Relaxed structures from a DFT study of the reaction O-H* + O-W(NtBu)2(NMe2)* → (O)2W(NtBu)2* + HNMe2 (later ligand exchange; following O-H* + W(NtBu)2(NMe2)2 → O-W(NtBu)2(NMe2)* + HNMe2; the grafted W is bonded to one O of the surface) on amorphous SiO2 with 4.1 OH per nm²

They can include metastable forms and reference structures, such as a clean host or a free molecule. Learned potentials proposed many of the starting structures, and made any amorphous part.

A slab (C8H28N2O60Si29W), relaxed in r2SCAN+rVV10 with the first 34 atoms held:
128
Lattice="12.0481 0 0 -0.1842 12.0409 0 0 0 27.5" pbc="T T F"
H 6.495 8.504 6
H 1.397 2.37 6.221
H 5.891 4.253 6.189
H 11.44 11.547 6.236
O 0.269 11.59 6.618
O 0.771 2.226 6.933
O 8.161 3.645 7.092
H 10.634 4.226 7.212
Si 6.606 3.958 7.436
Si 6.571 8.685 7.449
Si 0.771 0.764 7.654
O 7.192 10.182 7.744
H 2.94 4.14 7.884
Si 9.444 3.98 8.027
O 5.941 2.668 8.148
O 7.549 7.546 8.092
O 5.076 8.57 8.086
O 2.237 0.405 8.21
O 6.488 5.182 8.481
O 9.145 0.083 8.704
O 11.695 0.874 8.784
O 9.067 5.368 8.81
O 3.884 10.753 8.875
O 9.703 2.679 8.951
Si 7.654 6.183 8.968
Si 7.948 10.878 9
Si 3.326 0.06 9.346
Si 10.2 1.178 9.301
Si 4.285 9.267 9.312
O 8.806 9.659 9.647
O 2.968 8.441 9.835
O 6.863 11.426 10.101
O 5.329 9.28 10.562
O 2.308 11.819 10.685
Si 3.019 4.289 9.317
O 3.025 5.886 9.43
O 4.466 1.165 9.656
Si 5.356 2.515 9.664
O 4.384 3.751 9.987
O 1.811 3.556 10.11
O 7.324 6.412 10.538
Si 2.847 7.01 10.542
O 6.503 2.613 10.811
O 10.331 1.103 10.901
O 1.379 6.77 11.192
Si 9.166 9.49 11.241
O 11.711 3.303 11.46
Si 1.279 3.296 11.618
O 4.12 7.015 11.561
O 10.612 10.048 11.648
O 8.997 3.215 11.7
O 8.983 7.969 11.722
Si 7.075 11.503 11.708
Si 10.416 2.423 11.844
Si 4.948 8.387 11.903
Si 7.589 2.447 12.001
Si 7.648 7.077 11.97
Si 1.991 0.26 12.142
O 7.938 0.872 12.059
O 8.121 10.358 12.115
O 1.901 1.897 12.198
O 0.327 11.747 12.393
O 6.387 7.974 12.493
O 1.689 4.566 12.567
Si 1.151 6.106 12.656
O 5.815 11.336 12.711
O 3.955 9.238 12.845
Si 11.38 10.623 12.953
O 7.942 6.049 13.179
O 11.686 6.095 13.24
O 2.733 11.589 13.276
O 10.662 1.963 13.354
O 7.129 2.804 13.512
O 1.922 7.183 13.61
O 0.084 9.323 13.564
Si 3.334 10.233 13.959
H 3.529 2.923 14.054
O 10.448 11.408 14.061
Si 1.118 8.378 14.397
Si 5.907 11.293 14.362
Si 10.319 0.915 14.535
H 3.482 4.616 14.573
Si 8.254 6.445 14.738
H 8.008 10.582 14.675
Si 11.236 6.371 14.797
O 9.769 7.033 14.801
O 6.199 0.752 14.91
O 8.739 1.044 14.856
Si 7.338 1.893 14.869
C 3.744 3.603 14.88
O 2.26 9.421 14.878
O 7.103 10.308 14.867
O 4.539 10.669 14.931
H 4.813 3.57 15.093
H 7.093 8.378 15.093
O 0.204 7.501 15.433
O 7.185 7.453 15.37
O 11.18 4.948 15.577
H 3.129 1.075 15.722
O 8.265 5.097 15.663
O 11.189 1.476 15.767
N 1.551 3.227 15.845
H 9.163 4.891 15.963
C 2.97 3.195 16.137
H 7.415 3.727 16.088
O 7.153 2.788 16.181
W 11.893 3.239 16.22
C 3.343 1.766 16.539
H 4.409 1.709 16.765
H 2.972 5.185 17.001
C 3.288 4.174 17.268
H 2.773 1.456 17.417
H 4.363 4.185 17.457
N 11.644 3.33 17.936
H 2.776 3.881 18.185
C 11.738 3.398 19.371
H 1.156 5 19.37
H 11.524 5.554 19.393
H 0.333 1.337 19.549
H 1.664 2.502 19.482
H 9.977 2.153 19.617
H 9.632 3.886 19.566
C 0.163 4.797 19.773
C 0.661 2.326 19.871
C 10.333 3.135 19.929
H 0.204 4.88 20.861
H 0.705 2.342 20.962
H 10.352 3.172 21.02

A slab (C8H28N2O60Si29W), relaxed in r2SCAN+rVV10 with the first 34 atoms held:
128
Lattice="12.0481 0 0 -0.1842 12.0409 0 0 0 27.5" pbc="T T F"
H 6.495 8.504 6
H 1.397 2.37 6.221
H 5.891 4.253 6.189
H 11.44 11.547 6.236
O 0.269 11.59 6.618
O 0.771 2.226 6.933
O 8.161 3.645 7.092
H 10.634 4.226 7.212
Si 6.606 3.958 7.436
Si 6.571 8.685 7.449
Si 0.771 0.764 7.654
O 7.192 10.182 7.744
H 2.94 4.14 7.884
Si 9.444 3.98 8.027
O 5.941 2.668 8.148
O 7.549 7.546 8.092
O 5.076 8.57 8.086
O 2.237 0.405 8.21
O 6.488 5.182 8.481
O 9.145 0.083 8.704
O 11.695 0.874 8.784
O 9.067 5.368 8.81
O 3.884 10.753 8.875
O 9.703 2.679 8.951
Si 7.654 6.183 8.968
Si 7.948 10.878 9
Si 3.326 0.06 9.346
Si 10.2 1.178 9.301
Si 4.285 9.267 9.312
O 8.806 9.659 9.647
O 2.968 8.441 9.835
O 6.863 11.426 10.101
O 5.329 9.28 10.562
O 2.308 11.819 10.685
Si 3.018 4.288 9.317
O 3.022 5.885 9.432
O 4.466 1.165 9.656
Si 5.356 2.516 9.664
O 4.384 3.752 9.987
O 1.811 3.552 10.108
O 7.324 6.411 10.539
Si 2.846 7.01 10.543
O 6.504 2.614 10.81
O 10.333 1.104 10.901
O 1.378 6.773 11.194
Si 9.166 9.49 11.241
O 11.712 3.304 11.463
Si 1.281 3.295 11.618
O 4.119 7.015 11.562
O 10.612 10.046 11.649
O 8.998 3.216 11.699
O 8.983 7.968 11.721
Si 7.075 11.504 11.708
Si 10.417 2.423 11.844
Si 4.948 8.387 11.903
Si 7.59 2.448 11.999
Si 7.648 7.076 11.97
Si 1.99 0.259 12.142
O 7.94 0.872 12.057
O 8.12 10.358 12.115
O 1.9 1.896 12.198
O 0.327 11.745 12.394
O 6.387 7.973 12.492
O 1.694 4.567 12.563
Si 1.152 6.106 12.657
O 5.816 11.341 12.713
O 3.957 9.239 12.846
Si 11.38 10.62 12.954
O 7.943 6.05 13.18
O 11.689 6.088 13.244
O 2.734 11.59 13.277
O 10.661 1.962 13.355
O 7.131 2.805 13.511
O 1.923 7.183 13.611
O 0.085 9.322 13.567
Si 3.335 10.233 13.96
H 3.541 2.826 14.078
O 10.448 11.407 14.061
Si 1.119 8.376 14.4
Si 5.906 11.299 14.364
Si 10.317 0.914 14.535
H 3.482 4.545 14.503
Si 8.255 6.453 14.737
H 8.009 10.6 14.688
Si 11.237 6.369 14.8
O 9.772 7.035 14.799
O 6.195 0.758 14.912
O 8.736 1.04 14.854
Si 7.339 1.896 14.869
C 3.745 3.552 14.867
O 2.262 9.421 14.879
O 7.105 10.317 14.868
O 4.539 10.672 14.931
H 4.812 3.536 15.092
H 7.101 8.394 15.087
O 0.207 7.498 15.435
O 7.189 7.469 15.362
O 11.173 4.948 15.584
O 8.26 5.111 15.67
H 3.109 1.069 15.844
O 11.185 1.474 15.77
N 1.545 3.228 15.838
H 9.156 4.904 15.974
C 2.963 3.21 16.138
H 7.419 3.736 16.08
O 7.163 2.796 16.178
W 11.888 3.238 16.222
C 3.335 1.805 16.618
H 4.403 1.756 16.834
H 2.977 5.248 16.878
C 3.27 4.252 17.215
H 4.341 4.257 17.43
H 2.774 1.548 17.518
N 11.648 3.322 17.94
H 2.731 4.024 18.135
C 11.756 3.382 19.374
H 1.064 5.078 19.364
H 11.4 5.519 19.423
H 0.493 1.368 19.521
H 1.741 2.622 19.471
H 10.09 2.018 19.636
H 9.624 3.724 19.588
C 0.095 4.806 19.783
C 0.753 2.373 19.856
C 10.379 3.023 19.945
H 0.798 2.376 20.947
H 0.15 4.881 20.87
H 10.405 3.062 21.036
